Relaxed point defects in GdGaO3 (Pnma)

Each is one defect in a periodic cell, named by the atoms that it adds and removes. Nearby atoms may have rearranged, and its site needn't be the most stable one. Unless it was free, the lattice is the bulk crystal's, which may come from another functional.

One interstitial Li atom (Ga16Gd16LiO48), relaxed in r2SCAN with the lattice free:
81
Lattice="0.0403 0.0017 10.6465 5.6022 7.636 -5.301 -5.5721 7.6159 5.3035" pbc="T T T"
Ga 5.6 7.632 -5.266
O 4.486 7.992 -3.661
Ga 2.815 7.629 -2.603
Ga 2.821 11.43 -2.62
O 2.637 9.514 -2.094
O 3.896 7.199 -0.966
Gd 2.203 5.605 -0.252
Gd 3.185 9.522 0.128
Ga 0.055 11.429 0.051
O 0.049 5.707 0.512
O 0.198 13.344 0.534
Li 4.194 6.507 0.732
O 1.667 3.468 1.035
O 1.684 8 1.077
O 1.706 11.039 1.106
O -1.145 3.415 1.609
O -1.099 8.026 1.62
O 4.561 8.059 1.582
O -1.084 11.055 1.615
O 3.083 5.754 2.001
Gd 0.383 1.938 2.516
Ga 2.834 3.872 2.639
Gd 0.384 9.523 2.599
Ga -2.745 11.398 2.642
Ga -2.761 7.649 2.677
Ga 2.805 7.608 2.691
Ga 2.814 11.436 2.687
Gd -0.351 5.732 2.772
Gd -0.327 13.352 2.798
O -2.949 9.542 3.213
O 2.671 9.518 3.192
O 1.177 4.25 3.708
O 1.163 7.226 3.739
O 1.146 11.836 3.768
O -1.643 4.209 4.258
O 3.955 7.216 4.271
O -1.64 7.256 4.271
O -1.662 11.811 4.299
O -0.127 1.956 4.747
O -0.097 9.529 4.835
Gd -3.103 5.73 5.247
Ga 0.034 3.829 5.316
Gd 2.481 5.718 5.304
Ga 0.042 7.626 5.334
Gd -2.382 9.543 5.433
Gd 3.147 9.508 5.431
Ga 0.054 11.453 5.366
O 0.188 5.722 5.838
O 0.261 13.391 5.913
O 1.728 3.452 6.385
O -3.884 8.02 6.379
O 1.727 7.983 6.419
O 1.726 11.048 6.436
O -1.089 3.431 6.915
O -1.078 7.994 6.932
O -1.056 11.039 6.94
O -2.623 5.717 7.475
O 2.985 5.708 7.556
Gd 0.38 1.94 7.949
Gd 0.403 9.511 7.909
Gd -0.373 5.722 8.041
Ga -2.761 7.642 7.983
Gd -0.217 13.307 8.227
O -2.919 9.56 8.462
O 1.071 4.156 9.022
O -4.421 7.248 9.029
O 1.11 7.225 9.049
O 1.219 11.809 9.115
O -1.681 4.171 9.579
O -1.661 7.268 9.589
O -1.616 11.84 9.58
O -0.104 9.545 10.139
O -0.17 1.888 10.169
Gd -3.074 5.705 10.591
Ga -5.331 7.79 10.607
Ga -0.054 3.787 10.65
Ga 0.021 7.646 10.664
Gd -2.364 9.581 10.682
O -3.803 8.081 11.711
O -2.601 5.73 12.821
O -4.404 7.255 14.383
